Relaxed structures: R-3m Ge4As2Te7(0001) on P63/mmc MoSe2(0001)

7 cells of Ge4As2Te7(0001) on 12 of MoSe2(0001), with [41-50] along [1-100]; the film is strained by +4.6% and +4.6% in the plane and −4.0% along its normal. The learned potential PET-MAD placed the film on the substrate, for up to three pairs of terminations. DFT then relaxed up to 6 Å on each side of the interface, with the rest of the substrate held and the rest of the film rigid, and the same atoms of each slab alone.

The interface (14 As, 28 Ge, 48 Mo, 96 Se and 49 Te atoms), relaxed in r2SCAN+rVV10:
235
Lattice="0 11.466 0 -9.9299 -5.733 0 0 0 60.48" pbc="T T F"
Se -9.925 -1.911 6.949
Se -6.615 -1.911 6.949
Se -8.27 0.955 6.949
Se -4.96 0.955 6.949
Se -1.65 0.955 6.949
Se -9.925 3.822 6.949
Se -6.615 3.822 6.949
Se -3.305 3.822 6.949
Se -8.27 6.688 6.949
Se -4.96 6.688 6.949
Se -1.65 6.688 6.949
Se -3.305 9.555 6.949
Mo -9.927 -3.823 8.604
Mo -8.272 -0.956 8.604
Mo -4.962 -0.956 8.604
Mo -9.927 1.91 8.604
Mo -6.617 1.91 8.604
Mo -3.307 1.91 8.604
Mo -8.272 4.777 8.604
Mo -4.962 4.777 8.604
Mo -1.652 4.777 8.604
Mo -6.617 7.643 8.604
Mo -3.307 7.643 8.604
Mo -1.652 10.51 8.604
Se -9.928 -1.912 10.253
Se -6.617 -1.912 10.253
Se -8.273 0.954 10.253
Se -4.963 0.954 10.253
Se -1.653 0.954 10.253
Se -9.928 3.821 10.253
Se -6.617 3.821 10.253
Se -3.308 3.821 10.253
Se -8.273 6.687 10.253
Se -4.963 6.687 10.253
Se -1.653 6.687 10.253
Se -3.308 9.554 10.253
Se -6.62 -3.822 13.538
Se -8.275 -0.955 13.538
Se -4.965 -0.956 13.538
Se -1.655 -0.956 13.538
Se -6.62 1.911 13.538
Se -3.31 1.911 13.538
Se 0 1.911 13.538
Se -8.275 4.778 13.538
Se -4.965 4.777 13.538
Se -1.655 4.777 13.538
Se -3.31 7.644 13.538
Se 0 7.644 13.538
Mo -8.275 -4.777 15.197
Mo -6.62 -1.911 15.197
Mo -3.31 -1.911 15.197
Mo -8.275 0.956 15.197
Mo -4.965 0.956 15.197
Mo -1.655 0.956 15.197
Mo -6.62 3.822 15.197
Mo -3.31 3.822 15.197
Mo 0 3.822 15.197
Mo -4.965 6.688 15.197
Mo -1.655 6.688 15.197
Mo 0 9.555 15.197
Se -6.62 -3.822 16.856
Se -8.275 -0.955 16.856
Se -4.965 -0.956 16.856
Se -1.655 -0.956 16.856
Se -6.62 1.911 16.856
Se -3.31 1.911 16.856
Se 0 1.911 16.856
Se -8.275 4.778 16.856
Se -4.965 4.777 16.856
Se -1.655 4.777 16.856
Se -3.31 7.644 16.856
Se 0 7.644 16.856
Se -8.275 -4.777 20.1
Se -6.62 -1.911 20.1
Se -3.31 -1.911 20.1
Se -8.275 0.956 20.1
Se -4.965 0.956 20.1
Se -1.655 0.956 20.1
Se -6.62 3.822 20.1
Se -3.31 3.822 20.1
Se 0 3.822 20.1
Se -4.965 6.688 20.1
Se -1.655 6.688 20.1
Se 0 9.555 20.1
Mo -6.62 -3.822 21.76
Mo -8.275 -0.955 21.76
Mo -4.965 -0.956 21.76
Mo -1.655 -0.956 21.76
Mo -6.62 1.911 21.76
Mo -3.31 1.911 21.76
Mo 0 1.911 21.76
Mo -8.275 4.778 21.76
Mo -4.965 4.777 21.76
Mo -1.655 4.777 21.76
Mo -3.31 7.644 21.76
Mo 0 7.644 21.76
Se -8.275 -4.777 23.419
Se -6.62 -1.911 23.419
Se -3.31 -1.911 23.419
Se -8.275 0.956 23.419
Se -4.965 0.956 23.419
Se -1.655 0.956 23.419
Se -6.62 3.822 23.419
Se -3.31 3.822 23.419
Se 0 3.822 23.419
Se -4.965 6.688 23.419
Se -1.655 6.688 23.419
Se 0 9.555 23.419
Se -4.965 4.79 26.647
Se -9.925 -3.817 26.684
Se -6.62 -3.802 26.675
Se -8.262 -0.945 26.686
Se -4.956 -0.949 26.689
Se -1.645 -0.947 26.694
Se -9.912 1.929 26.683
Se -6.616 1.916 26.677
Se -3.304 1.904 26.67
Se -8.277 4.793 26.682
Se -1.636 4.786 26.658
Se -3.294 7.666 26.667
Mo -8.265 -4.764 28.342
Mo -9.923 -1.903 28.333
Mo -6.611 -1.901 28.347
Mo -3.3 -1.902 28.347
Mo -8.267 0.966 28.344
Mo -4.961 0.966 28.338
Mo -1.65 0.965 28.346
Mo -6.612 3.837 28.32
Mo -3.305 3.831 28.299
Mo -4.954 6.701 28.309
Mo -1.643 6.695 28.32
Mo -9.92 3.833 28.352
Se -9.925 -3.809 30.001
Se -8.273 -0.949 30.003
Se -4.956 -0.943 30.007
Se -1.648 -0.945 30.014
Se -9.927 1.912 29.999
Se -6.612 1.938 29.992
Se -3.314 1.941 29.979
Se -8.252 4.793 29.999
Se -4.947 4.794 29.951
Se -1.664 4.779 29.962
Se -6.594 7.647 29.99
Se -3.297 7.635 29.976
Te -8.229 -3.793 33.504
Te -6.779 0.284 33.497
Te -2.515 1.1 33.501
Te -9.642 3.574 33.501
Te -5.411 4.365 33.536
Te -1.072 5.263 33.503
Te -3.94 8.534 33.49
As -8.961 -1.525 34.983
As -4.698 -0.737 34.976
As -0.451 0.095 34.974
As -7.538 2.55 34.955
As -3.312 3.345 34.983
As -6.161 6.642 34.983
As -1.857 7.492 34.974
Te -6.293 -2.141 36.799
Te -9.136 1.136 36.8
Te -4.881 1.963 36.799
Te -0.624 2.784 36.797
Te -7.719 5.232 36.799
Te -3.453 6.059 36.793
Te -2.039 10.15 36.806
Ge -8.404 -3.915 38.413
Ge -6.985 0.18 38.413
Ge -2.729 0.999 38.413
Ge -9.822 3.456 38.413
Ge -5.566 4.275 38.413
Ge -1.311 5.094 38.413
Ge -4.148 8.37 38.413
Te -8.634 -1.294 40.186
Te -4.378 -0.475 40.186
Te -0.122 0.344 40.186
Te -7.215 2.801 40.186
Te -2.959 3.62 40.186
Te -5.797 6.896 40.186
Te -1.541 7.715 40.186
Ge -6.495 -2.255 41.822
Ge -9.332 1.021 41.822
Ge -5.076 1.84 41.822
Ge -0.821 2.659 41.822
Ge -7.913 5.116 41.822
Ge -3.658 5.935 41.822
Ge -2.239 10.03 41.822
Te -8.141 -3.745 43.544
Te -6.722 0.35 43.544
Te -2.467 1.169 43.544
Te -9.559 3.626 43.544
Te -5.304 4.445 43.544
Te -1.048 5.264 43.544
Te -3.885 8.54 43.544
Ge -8.85 -1.414 45.226
Ge -4.594 -0.595 45.226
Ge -0.338 0.224 45.226
Ge -7.431 2.681 45.226
Ge -3.175 3.5 45.226
Ge -6.013 6.776 45.226
Ge -1.757 7.595 45.226
Te -6.258 -2.111 46.903
Te -9.095 1.165 46.903
Te -4.84 1.984 46.903
Te -0.584 2.803 46.903
Te -7.677 5.26 46.903
Te -3.421 6.079 46.903
Te -2.003 10.174 46.903
Ge -8.399 -3.868 48.623
Ge -6.981 0.227 48.623
Ge -2.725 1.046 48.623
Ge -9.818 3.503 48.623
Ge -5.562 4.322 48.623
Ge -1.306 5.141 48.623
Ge -4.144 8.417 48.623
Te -8.623 -1.3 50.261
Te -4.367 -0.481 50.261
Te -0.112 0.338 50.261
Te -7.205 2.795 50.261
Te -2.949 3.614 50.261
Te -5.786 6.89 50.261
Te -1.53 7.709 50.261
As -6.561 -2.178 52.06
As -9.398 1.098 52.06
As -5.143 1.917 52.06
As -0.887 2.736 52.06
As -7.98 5.193 52.06
As -3.724 6.012 52.06
As -2.305 10.107 52.06
Te -8.183 -3.754 53.521
Te -6.764 0.341 53.521
Te -2.509 1.159 53.521
Te -9.601 3.616 53.521
Te -5.346 4.435 53.521
Te -1.09 5.255 53.521
Te -3.927 8.53 53.521

The strained slab of R-3m Ge4As2Te7(0001) alone (14 As, 28 Ge and 49 Te atoms), relaxed in r2SCAN+rVV10:
91
Lattice="0 11.466 0 -9.9299 -5.733 0 0 0 33.6" pbc="T T F"
Te -8.226 -3.801 6.803
Te -6.809 0.298 6.798
Te -2.553 1.114 6.8
Te -9.648 3.569 6.796
Te -5.389 4.391 6.802
Te -1.134 5.212 6.801
Te -3.971 8.486 6.803
As -0.447 0.084 8.248
As -7.541 2.545 8.248
As -8.959 -1.55 8.25
As -4.706 -0.731 8.251
As -3.284 3.364 8.252
As -6.122 6.639 8.253
As -1.867 7.458 8.252
Te -6.293 -2.124 10.1
Te -9.129 1.153 10.098
Te -4.873 1.972 10.098
Te -0.617 2.788 10.096
Te -7.71 5.247 10.099
Te -3.454 6.067 10.101
Te -2.036 10.16 10.098
Ge -8.388 -3.899 11.696
Ge -6.969 0.196 11.696
Ge -2.713 1.015 11.696
Ge -9.806 3.472 11.696
Ge -5.551 4.291 11.696
Ge -1.295 5.11 11.696
Ge -4.132 8.386 11.696
Te -8.618 -1.278 13.469
Te -4.362 -0.459 13.469
Te -0.106 0.36 13.469
Te -7.199 2.817 13.469
Te -2.944 3.636 13.469
Te -5.781 6.912 13.469
Te -1.525 7.731 13.469
Ge -6.479 -2.239 15.105
Ge -9.316 1.037 15.105
Ge -5.061 1.856 15.105
Ge -0.805 2.675 15.105
Ge -7.898 5.132 15.105
Ge -3.642 5.951 15.105
Ge -2.223 10.046 15.105
Te -8.125 -3.729 16.827
Te -6.707 0.366 16.827
Te -2.451 1.185 16.827
Te -9.544 3.642 16.827
Te -5.288 4.461 16.827
Te -1.032 5.28 16.827
Te -3.869 8.556 16.827
Ge -8.834 -1.398 18.508
Ge -4.578 -0.579 18.508
Ge -0.322 0.24 18.508
Ge -7.415 2.697 18.508
Ge -3.159 3.516 18.508
Ge -5.997 6.792 18.508
Ge -1.741 7.611 18.508
Te -6.242 -2.095 20.186
Te -9.079 1.181 20.186
Te -4.824 2 20.186
Te -0.568 2.819 20.186
Te -7.661 5.276 20.186
Te -3.405 6.095 20.186
Te -1.987 10.19 20.186
Ge -8.383 -3.853 21.905
Ge -6.965 0.242 21.905
Ge -2.709 1.061 21.905
Ge -9.802 3.518 21.905
Ge -5.546 4.337 21.905
Ge -1.291 5.156 21.905
Ge -4.128 8.432 21.905
Te -8.607 -1.284 23.543
Te -4.352 -0.465 23.543
Te -0.096 0.354 23.543
Te -7.189 2.811 23.543
Te -2.933 3.63 23.543
Te -5.77 6.906 23.543
Te -1.514 7.725 23.543
As -6.545 -2.162 25.342
As -9.382 1.114 25.342
As -5.127 1.933 25.342
As -0.871 2.752 25.342
As -7.964 5.209 25.342
As -3.708 6.028 25.342
As -2.29 10.123 25.342
Te -8.167 -3.739 26.804
Te -6.748 0.356 26.804
Te -2.493 1.175 26.804
Te -9.586 3.632 26.804
Te -5.33 4.451 26.804
Te -1.074 5.27 26.804
Te -3.911 8.546 26.804
